Relaxed point defects in BiNa3O4 (P2/c)

Each is one defect in a periodic cell, named by the atoms that it adds and removes. Nearby atoms may have rearranged, and its site needn't be the most stable one. Unless it was free, the lattice is the bulk crystal's, which may come from another functional.

One O vacancy (Bi12Na36O47, charge +2), loosely relaxed in r2SCAN:
95
Lattice="-9.7679 0 -5.3064 7.7486 6.6758 -5.3263 7.7486 -6.6758 -5.3263" pbc="T T T"
Bi 5.077 0.679 -14.788
O 6.026 -0.513 -13.313
O 3.551 0.725 -13.312
O 3.389 -2.266 -13.162
Na 1.376 -2.639 -12.002
Bi 10.141 -0.916 -11.98
Na 1.375 4.034 -11.963
Bi 4.286 -0.897 -11.919
Na 7.263 0.769 -11.86
Na 1.308 0.867 -11.908
Na 4.102 2.565 -11.882
O 5.299 -2.304 -10.814
O -0.607 4.379 -10.786
O -0.596 -2.356 -10.741
O 5.047 0.715 -10.691
O 10.903 0.676 -10.652
O -0.872 -5.986 -10.57
O 2.589 -0.673 -10.624
O 8.448 -0.693 -10.612
O -0.782 0.664 -10.642
O 2.421 -4.344 -10.527
O 2.348 2.318 -10.453
O 8.22 2.317 -10.508
Na 0.555 -3.934 -9.375
Na -2.584 -2.433 -9.371
Na 6.26 -4.017 -9.317
Na 3.356 -2.552 -9.308
Na 9.174 -2.554 -9.316
Na 0.406 -0.855 -9.284
Na 6.273 -0.865 -9.292
Na 11.976 -0.907 -9.275
Bi -2.494 0.912 -9.312
Bi 3.33 0.923 -9.287
Bi 9.191 0.923 -9.31
Na 6.267 2.644 -9.308
Na 0.419 2.663 -9.28
Na -2.489 4.075 -9.31
Na 3.328 4.136 -9.296
Na 0.456 5.827 -9.329
O 4.302 -4.347 -8.153
O -1.537 2.317 -8.129
O 4.304 2.326 -8.14
O 10.144 2.324 -8.132
O 1.614 -5.972 -7.982
O -1.737 -0.698 -7.991
O 4.102 -0.683 -8.005
O 9.943 -0.692 -7.974
O -4.198 0.664 -7.972
O 1.635 0.67 -7.956
O 7.488 0.66 -7.983
O 4.086 6.004 -8.006
O 7.274 4.31 -7.883
O -4.384 -2.35 -7.837
O 1.409 -2.331 -7.811
O 7.276 -2.344 -7.812
O 1.411 4.369 -7.827
Na 5.267 -5.801 -6.706
Na 2.397 -4.136 -6.652
Na 8.256 -4.134 -6.657
Na 5.27 -2.595 -6.732
Bi -3.442 -0.929 -6.656
Na -6.293 0.868 -6.698
Na 5.313 0.87 -6.657
Na -3.431 2.547 -6.655
Na 8.214 2.522 -6.66
Na 2.386 2.556 -6.651
Na 5.3 3.995 -6.662
Bi 2.404 -0.916 -6.649
Bi 8.234 -0.933 -6.643
Na -0.542 0.864 -6.645
Na -0.49 3.945 -6.611
Na -0.389 -2.422 -6.391
O -2.479 -2.374 -5.521
O 3.359 -2.329 -5.488
O 3.337 4.342 -5.488
O 6.423 5.881 -5.428
O -5.156 -0.685 -5.323
O 0.695 -0.679 -5.295
O 6.508 -0.668 -5.339
O -2.693 0.654 -5.326
O 3.15 0.679 -5.331
O 0.463 2.318 -5.156
O 6.321 2.323 -5.174
O 6.384 -4.332 -5.062
Na 4.327 -3.987 -3.989
Na 1.474 -2.571 -4
Na -1.53 -0.872 -3.969
Na 4.356 -0.863 -4.006
Bi -4.408 0.918 -3.997
Bi 1.449 0.923 -4.005
Na 4.348 2.64 -4.035
O 2.4 2.317 -2.814
O 2.216 -0.684 -2.67
O -0.262 0.656 -2.628
Bi 0.494 -0.967 -1.422
